Relaxed structures from a DFT study of the aqueous equilibrium [FeF5(H2O)]²⁻ + F⁻ ⇌ [FeF6]³⁻ + H2O

They can include metastable forms and fragments. Learned potentials proposed many of the starting structures.

A dissolved species (6 F and 1 Fe atoms, charge -3, sextet), relaxed in B3LYP-D4 in a continuum of water:
7
pbc="F F F"
Fe 0 0 0
F 1.867 -0.138 -0.642
F -0.215 -1.959 -0.211
F -1.867 0.138 0.642
F 0.622 -0.269 1.862
F -0.622 0.269 -1.862
F 0.215 1.959 0.212

A dissolved species with 12 outer waters (6 F, 1 Fe, 24 H and 12 O atoms, charge -3, sextet), relaxed in B3LYP-D4 in a continuum of water:
43
pbc="F F F"
Fe -0.935 -0.089 -0.229
F 0.717 -0.229 -1.301
F -1.055 -2.069 -0.153
F -2.534 0.078 0.857
F 0.169 -0.119 1.427
F -1.991 -0.096 -1.866
F -0.76 1.88 -0.3
O -1.386 3.262 1.895
H -1.177 2.792 1.053
H -1.141 2.606 2.587
O -1.017 0.783 -4.143
H -0.297 0.189 -4.405
H -1.374 0.396 -3.303
O 0.143 5.508 2.193
H -0.419 4.699 2.077
H -0.485 6.245 2.188
O -3.158 -3.311 -1.17
H -2.344 -2.883 -0.807
H -3.186 -4.186 -0.756
O 4.078 -1.053 0.456
H 4.943 -1.238 0.85
H 3.398 -1.387 1.103
O 2.027 -1.948 1.977
H 1.352 -1.245 1.819
H 1.729 -2.676 1.384
O 2.823 1.294 -0.513
H 3.377 0.576 -0.142
H 2.015 0.82 -0.808
O 2.593 -2.105 -1.711
H 3.263 -1.812 -1.058
H 1.886 -1.422 -1.631
O 1.06 -3.697 0.015
H 1.651 -3.277 -0.652
H 0.238 -3.155 -0.046
O -0.605 1.183 3.589
H 0.197 1.388 4.092
H -0.29 0.661 2.808
O -4.701 -1.348 0.177
H -4.282 -2.091 -0.308
H -3.931 -0.792 0.442
O -0.02 2.978 -2.652
H -0.308 2.269 -3.267
H -0.262 2.619 -1.769

A dissolved species with 12 outer waters (6 F, 1 Fe, 24 H and 12 O atoms, charge -3, sextet), relaxed in B3LYP-D4 in a continuum of water:
43
pbc="F F F"
Fe 0.692 -0.648 -0.081
F 2.379 -1.45 -0.629
F -0.295 -2.103 -0.988
F -1.048 0.121 0.485
F 0.706 -1.694 1.602
F 0.634 0.422 -1.743
F 1.635 0.799 0.824
O -1.879 2.087 2.046
H -1.612 1.318 1.484
H -2.61 2.504 1.566
O 3.995 -3.353 0.167
H 4.122 -3.951 -0.585
H 3.41 -2.63 -0.176
O -3.299 0.119 -0.954
H -3.088 -0.568 -1.626
H -2.499 0.112 -0.378
O 1.834 -4.112 1.789
H 1.414 -3.22 1.792
H 2.665 -3.967 1.285
O -1.008 0.526 -3.881
H -0.341 0.454 -3.16
H -1.625 1.211 -3.539
O 0.567 3.155 1.305
H -0.321 2.909 1.653
H 1.013 2.279 1.167
O -2.598 2.386 -2.425
H -2.908 1.629 -1.872
H -1.766 2.687 -1.991
O -2.245 -1.736 -2.788
H -1.533 -1.94 -2.137
H -1.862 -0.994 -3.311
O 1.934 4.76 3.053
H 2.135 5.567 2.557
H 1.442 4.188 2.412
O 0.217 -0.293 3.819
H 0.112 -0.948 4.523
H 0.392 -0.824 3.007
O -0.065 3.009 -1.446
H 0.245 2.081 -1.556
H 0.106 3.198 -0.497
O 0.191 -4.7 -0.446
H 0.765 -4.625 0.347
H -0.002 -3.763 -0.673
